Relaxed structures: Fm-3m ScSe(100) on Fm-3m Rb2O(100)

8 cells of ScSe(100) on 5 of Rb2O(100), with [010] along [01-3]; the film is strained by −2.8% and −2.8% in the plane and +0.9% along its normal. The learned potential PET-MAD placed the film on the substrate, for up to three pairs of terminations. DFT then relaxed up to 6 Å on each side of the interface, with the rest of the substrate held and the rest of the film rigid, and the same atoms of each slab alone.

The interface (30 O, 60 Rb, 40 Sc and 40 Se atoms), relaxed in r2SCAN+rVV10:
170
Lattice="4.7417 9.4834 0 -9.4834 4.7417 0 0 0 48" pbc="T T F"
Rb -7.096 4.761 6.837
Rb -2.354 4.761 6.837
Rb -7.096 9.502 6.837
Rb -2.355 9.502 6.837
Rb 2.387 9.502 6.837
O -2.378 2.385 8.314
O -7.12 7.127 8.314
O -2.378 7.127 8.314
O 2.364 7.127 8.314
O -2.378 11.868 8.314
Rb -4.747 2.374 9.69
Rb -0.005 2.374 9.69
Rb -4.747 7.116 9.69
Rb -0.005 7.116 9.69
Rb -4.747 11.857 9.69
Rb -7.116 4.746 10.143
Rb -2.375 4.746 10.143
Rb 2.367 4.746 10.143
Rb -2.375 9.488 10.143
Rb 2.367 9.488 10.143
O -0.006 0.003 11.68
O -4.748 4.745 11.68
O -0.006 4.745 11.68
O -4.748 9.486 11.68
O -0.006 9.486 11.68
Rb -4.742 2.371 13.328
Rb 0 2.371 13.328
Rb -7.113 4.742 13.328
Rb -2.371 4.742 13.328
Rb 2.371 4.742 13.328
Rb -4.742 7.113 13.328
Rb 0 7.113 13.328
Rb -2.371 9.483 13.328
Rb 2.371 9.483 13.328
Rb -4.742 11.854 13.328
O -2.371 2.371 15.004
O -7.113 7.113 15.004
O -2.371 7.113 15.004
O 2.371 7.113 15.004
O -2.371 11.854 15.004
Rb -4.742 2.371 16.681
Rb 0 2.371 16.681
Rb -7.113 4.742 16.681
Rb -2.371 4.742 16.681
Rb 2.371 4.742 16.681
Rb -4.742 7.113 16.681
Rb 0 7.113 16.681
Rb -2.371 9.483 16.681
Rb 2.371 9.483 16.681
Rb -4.742 11.854 16.681
O 0 0 18.357
O -4.742 4.742 18.357
O 0 4.742 18.357
O -4.742 9.483 18.357
O 0 9.483 18.357
Rb -4.742 2.371 20.034
Rb 0 2.371 20.034
Rb -7.113 4.742 20.034
Rb -2.371 4.742 20.034
Rb 2.371 4.742 20.034
Rb -4.742 7.113 20.034
Rb 0 7.113 20.034
Rb -2.371 9.483 20.034
Rb 2.371 9.483 20.034
Rb -4.742 11.854 20.034
O -2.372 2.378 21.661
O -7.119 7.118 21.659
O -2.366 7.121 21.66
O 2.385 7.122 21.658
O -2.365 11.861 21.662
Rb -4.742 2.397 23.23
Rb -0.014 2.395 23.227
Rb -4.744 7.131 23.233
Rb 0.02 7.148 23.234
Rb -4.715 11.882 23.221
Rb -7.101 4.765 23.636
Rb -2.354 4.771 23.614
Rb 2.375 4.766 23.582
Rb -2.372 9.507 23.627
Rb 2.375 9.511 23.624
O 0.008 0.035 24.925
O -4.716 4.79 24.919
O 0.024 4.79 24.925
O -4.757 9.493 24.924
O -0.001 9.497 24.921
Rb -4.665 2.401 26.502
Rb 0.243 2.422 26.478
Rb -0.127 7.096 26.524
Rb -4.654 7.194 26.528
Rb -4.964 11.87 26.462
Se -1.909 5.285 29.57
Se 1.663 6.478 29.602
Se -6.666 7.643 29.579
Se -3.101 8.838 29.592
Se 0.465 10.037 29.65
Se -0.728 1.712 29.723
Se -5.479 4.076 29.652
Se -4.281 12.402 29.772
Sc -3.091 2.938 30.373
Sc 0.456 4.121 30.36
Sc -7.817 5.294 30.359
Sc -4.277 6.46 30.375
Sc -0.734 7.651 30.377
Sc 2.805 8.836 30.362
Sc -5.472 9.992 30.359
Sc -1.911 11.18 30.369
Sc -5.451 4.113 32.429
Sc -1.911 5.292 32.37
Sc 1.626 6.459 32.388
Sc -6.645 7.655 32.372
Sc -3.101 8.818 32.385
Sc 0.445 10.008 32.428
Sc -0.726 1.752 32.479
Sc -4.288 12.373 32.52
Se -3.103 2.912 33.023
Se 0.464 4.104 33.024
Se -7.836 5.285 33.012
Se -4.281 6.471 33.034
Se -0.733 7.646 33.035
Se 2.821 8.838 33.012
Se -5.479 10.009 33.02
Se -1.908 11.205 33.018
Se -0.738 1.727 35.7
Sc -3.108 2.912 35.7
Se -5.479 4.098 35.7
Sc 0.448 4.098 35.7
Sc -7.85 5.283 35.7
Se -1.923 5.283 35.7
Sc -4.294 6.469 35.7
Se 1.633 6.469 35.7
Se -6.665 7.654 35.7
Sc -0.738 7.654 35.7
Se -3.108 8.839 35.7
Sc 2.819 8.839 35.7
Sc -5.479 10.025 35.7
Se 0.448 10.025 35.7
Sc -1.923 11.21 35.7
Se -4.294 12.396 35.7
Se -3.111 2.901 38.354
Se 0.445 4.087 38.354
Se -7.853 5.272 38.354
Se -4.296 6.458 38.354
Se -0.74 7.643 38.354
Se 2.816 8.829 38.354
Se -5.482 10.014 38.354
Se -1.926 11.199 38.354
Sc -0.738 1.715 38.566
Sc -5.48 4.086 38.566
Sc -1.923 5.271 38.566
Sc 1.633 6.457 38.566
Sc -6.665 7.642 38.566
Sc -3.109 8.828 38.566
Sc 0.447 10.013 38.566
Sc -4.294 12.384 38.566
Sc -3.108 2.903 40.935
Sc 0.448 4.088 40.935
Sc -7.85 5.274 40.935
Sc -4.294 6.459 40.935
Sc -0.737 7.644 40.935
Sc 2.819 8.83 40.935
Sc -5.479 10.015 40.935
Sc -1.923 11.201 40.935
Se -0.739 1.717 41.371
Se -5.48 4.088 41.371
Se -1.924 5.273 41.371
Se 1.632 6.458 41.371
Se -6.666 7.644 41.371
Se -3.109 8.829 41.371
Se 0.447 10.015 41.371
Se -4.295 12.386 41.371

The strained slab of Fm-3m ScSe(100) alone (40 Sc and 40 Se atoms), relaxed in r2SCAN+rVV10:
80
Lattice="4.7417 9.4834 0 -9.4834 4.7417 0 0 0 25.6" pbc="T T F"
Se -0.715 1.736 6.837
Se -5.457 4.107 6.837
Se -1.9 5.293 6.838
Se 1.656 6.478 6.837
Se -6.642 7.663 6.837
Se -3.086 8.849 6.837
Se 0.47 10.034 6.837
Se -4.271 12.405 6.837
Sc -3.086 2.922 7.485
Sc 0.471 4.107 7.485
Sc -7.827 5.293 7.485
Sc -4.271 6.478 7.485
Sc -0.715 7.664 7.485
Sc 2.841 8.849 7.485
Sc -5.457 10.034 7.485
Sc -1.9 11.22 7.485
Sc -0.715 1.736 9.603
Sc -5.457 4.107 9.603
Sc -1.901 5.292 9.604
Sc 1.656 6.478 9.603
Sc -6.642 7.663 9.603
Sc -3.086 8.849 9.603
Sc 0.47 10.034 9.603
Sc -4.271 12.405 9.603
Se -3.086 2.922 10.137
Se 0.47 4.107 10.137
Se -7.828 5.293 10.137
Se -4.271 6.478 10.137
Se -0.715 7.663 10.137
Se 2.841 8.849 10.137
Se -5.457 10.034 10.137
Se -1.901 11.22 10.137
Se -0.715 1.74 12.813
Sc -3.086 2.926 12.813
Se -5.457 4.111 12.813
Sc 0.47 4.111 12.813
Sc -7.827 5.296 12.813
Se -1.9 5.296 12.813
Sc -4.271 6.482 12.813
Se 1.656 6.482 12.813
Se -6.642 7.667 12.813
Sc -0.715 7.667 12.813
Se -3.086 8.853 12.813
Sc 2.841 8.853 12.813
Sc -5.457 10.038 12.813
Se 0.47 10.038 12.813
Sc -1.9 11.224 12.813
Se -4.271 12.409 12.813
Se -3.088 2.915 15.467
Se 0.468 4.1 15.467
Se -7.83 5.286 15.467
Se -4.274 6.471 15.467
Se -0.718 7.656 15.467
Se 2.839 8.842 15.467
Se -5.459 10.027 15.467
Se -1.903 11.213 15.467
Sc -0.715 1.728 15.679
Sc -5.457 4.099 15.679
Sc -1.901 5.284 15.679
Sc 1.655 6.47 15.679
Sc -6.643 7.655 15.679
Sc -3.086 8.841 15.679
Sc 0.47 10.026 15.679
Sc -4.272 12.397 15.679
Sc -3.086 2.916 18.047
Sc 0.47 4.101 18.047
Sc -7.827 5.287 18.047
Sc -4.271 6.472 18.047
Sc -0.715 7.658 18.047
Sc 2.841 8.843 18.047
Sc -5.457 10.028 18.047
Sc -1.9 11.214 18.047
Se -0.716 1.73 18.483
Se -5.458 4.101 18.483
Se -1.901 5.286 18.483
Se 1.655 6.472 18.483
Se -6.643 7.657 18.483
Se -3.087 8.843 18.483
Se 0.469 10.028 18.483
Se -4.272 12.399 18.483
